Relaxed point defects in AcPdCu4 (Cmmm)

Each is one defect in a periodic cell, named by the atoms that it adds and removes. Nearby atoms may have rearranged, and its site needn't be the most stable one. Unless it was free, the lattice is the bulk crystal's, which may come from another functional.

One interstitial H atom (Ac2Cu8HPd2), relaxed in r2SCAN with the lattice free:
13
Lattice="5.0344 0 0 -12.5859 -4.8542 4.1246 12.5859 -4.8543 -4.1246" pbc="T T T"
Cu 8.813 -7.279 -2.059
Cu 11.311 -7.279 -2.059
Pd 10.062 -4.87 -2.059
H 7.545 -3.623 -2.059
Cu 6.287 -2.447 -2.059
Cu 8.802 -2.447 -2.059
Cu 2.51 -7.917 -0.016
Cu 5.027 -6.599 -0.018
Ac 2.51 -4.86 0.043
Cu -0.007 -3.062 0.022
Cu 2.51 -1.745 0.024
Pd -5.041 -4.835 2.065
Ac -7.559 -4.86 4.087
